Relaxed crystal structures

CdZn3Se4 (P-43m), relaxed in r2SCANh:
{"group": "P-43m", "cell": {"a": 5.78}, "sites": [["Cd", "1a", 0, 0, 0], ["Zn", "3c", 0, 0.5, 0.5], ["Se", "4e", 0.2612, 0.2612, 0.2612]]}

Zn5Se4S (I-4), relaxed in r2SCAN+rVV10:
{"group": "I-4", "cell": {"a": 8.833, "c": 5.582}, "sites": [["S", "2a", 0, 0, 0], ["Se", "8g", 0.2024, 0.3997, -0.0002], ["Zn", "2c", 0, 0.5, 0.25], ["Zn", "8g", 0.1941, 0.9032, 0.2395]]}

Zn2SiSe4 (I-42m), relaxed in r2SCAN+rVV10:
{"group": "I-42m", "cell": {"a": 5.67, "c": 10.232}, "sites": [["Zn", "4d", 0, 0.5, 0.25], ["Si", "2a", 0, 0, 0], ["Se", "8i", 0.2458, 0.2458, 0.1126]]}

Zn2SiSe4 (I-4), relaxed in r2SCAN+rVV10:
{"group": "I-4", "cell": {"a": 5.401, "c": 10.955}, "sites": [["Si", "2a", 0, 0, 0], ["Zn", "2b", 0, 0, 0.5], ["Zn", "2c", 0, 0.5, 0.25], ["Se", "8g", 0.2538, 0.2169, 0.1289]]}

Zn3TeSe2 (Cc), relaxed in r2SCAN+rVV10:
{"group": "Cc", "cell": {"a": 7.088, "b": 12.278, "c": 7.086, "beta": 109.43}, "sites": [["Zn", "4a", 0, 0.0824, 0], ["Zn", "4a", 0.0215, 0.2409, 0.5016], ["Zn", "4a", 0.0264, 0.4066, 0.0202], ["Te", "4a", 0.3911, 0.0853, 0.1315], ["Se", "4a", 0.39, 0.2541, 0.6326], ["Se", "4a", 0.3912, 0.4172, 0.1319]]}

MgZnSe2 (Pmn21), relaxed in r2SCAN+rVV10:
{"group": "Pmn2_1", "cell": {"a": 4.08, "b": 8.203, "c": 5.783}, "sites": [["Mg", "2a", 0, 0.1315, 0], ["Zn", "2a", 0, 0.6188, 0.004], ["Se", "2a", 0, 0.3832, 0.264], ["Se", "2a", 0, 0.8679, 0.2374]]}
